Relaxed structures: P-43n Ag3PO4(110) on F-43m CdS(110)

1 cell of Ag3PO4(110) on 2 of CdS(110), with [001] along [001]; the film is strained by −2.0% and −2.0% in the plane and +3.4% along its normal. The learned potential PET-MAD placed the film on the substrate, for up to three pairs of terminations. DFT then relaxed up to 6 Å on each side of the interface, with the rest of the substrate held and the rest of the film rigid, and the same atoms of each slab alone.

The strained slab of P-43n Ag3PO4(110) alone (36 Ag, 48 O and 12 P atoms), relaxed in r2SCAN+rVV10:
96
Lattice="0 5.862 0 -8.2902 0 0 0 0 38.4" pbc="T T F"
Ag -5.949 2.377 6.748
O -4.505 0.531 6.974
O -8.216 2.957 7.063
Ag -0.843 4.943 7.376
Ag -3.345 2.323 7.595
O -3.162 4.442 7.87
O -1.381 1.109 8.052
O -5.679 4.413 8.075
P -4.426 5.316 8.073
P -0.209 2.081 8.301
O -7.247 1.262 8.677
O -4.305 0.156 9.477
O -0.558 3.017 9.51
Ag -5.535 2.335 9.604
Ag -7.328 4.901 9.567
Ag -2.274 0.307 10.363
Ag -2.507 3.266 10.359
O -0.241 0.162 11.351
O -4.442 3.142 11.386
Ag -7.669 2.3 11.546
Ag -5.319 5.277 11.504
O -3.148 1.336 12.612
P -4.416 2.223 12.646
O -1.533 4.261 12.608
P -0.268 5.153 12.643
O -5.68 1.33 12.682
O -7.29 4.267 12.678
Ag -1.282 2.266 13.776
Ag -3.38 5.198 13.79
O -0.288 0.177 13.911
O -4.391 3.11 13.914
Ag -6.487 0.782 14.835
Ag -6.489 3.709 14.831
O -4.39 0.178 15.747
O -0.292 3.108 15.75
Ag -3.389 2.267 15.878
Ag -1.274 5.199 15.891
O -7.293 1.336 16.984
P -0.271 2.223 17.019
O -5.678 4.261 16.98
P -4.413 5.153 17.015
O -1.535 1.33 17.055
O -3.145 4.267 17.05
Ag -5.427 2.266 18.148
Ag -7.525 5.198 18.162
O -4.433 0.177 18.283
O -0.246 3.11 18.286
Ag -2.342 0.782 19.207
Ag -2.344 3.709 19.203
O -0.245 0.178 20.119
O -4.437 3.108 20.122
Ag -7.534 2.267 20.25
Ag -5.42 5.199 20.264
O -5.68 1.33 21.427
O -3.148 1.336 21.356
P -4.416 2.223 21.391
O -7.29 4.267 21.422
O -1.533 4.261 21.352
P -0.268 5.153 21.387
Ag -1.282 2.266 22.52
Ag -3.38 5.198 22.534
O -0.288 0.177 22.656
O -4.391 3.11 22.658
Ag -6.487 0.782 23.579
Ag -6.489 3.709 23.576
O -4.39 0.178 24.492
O -0.292 3.108 24.494
Ag -3.389 2.267 24.623
Ag -1.274 5.199 24.636
O -7.293 1.336 25.729
O -5.678 4.261 25.725
O -1.535 1.33 25.799
P -0.271 2.223 25.763
O -3.145 4.267 25.795
P -4.413 5.153 25.759
Ag -7.696 5.231 26.847
Ag -5.312 2.342 26.901
O -4.439 0.207 27.022
O -0.241 3.091 27.055
Ag -2.271 3.24 28.043
Ag -2.511 0.343 28.066
Ag -7.318 1.957 28.832
Ag -5.573 5.249 28.769
O -0.547 0.074 28.897
O -4.307 3.113 28.928
O -7.255 4.179 29.767
P -0.209 5.019 30.124
O -5.671 1.513 30.345
P -4.417 2.415 30.337
O -1.389 4.057 30.381
O -3.153 1.537 30.52
Ag -3.343 5.281 30.84
Ag -0.824 2.034 31.02
O -8.217 0.057 31.345
O -4.499 3.497 31.431
Ag -5.948 5.372 31.625
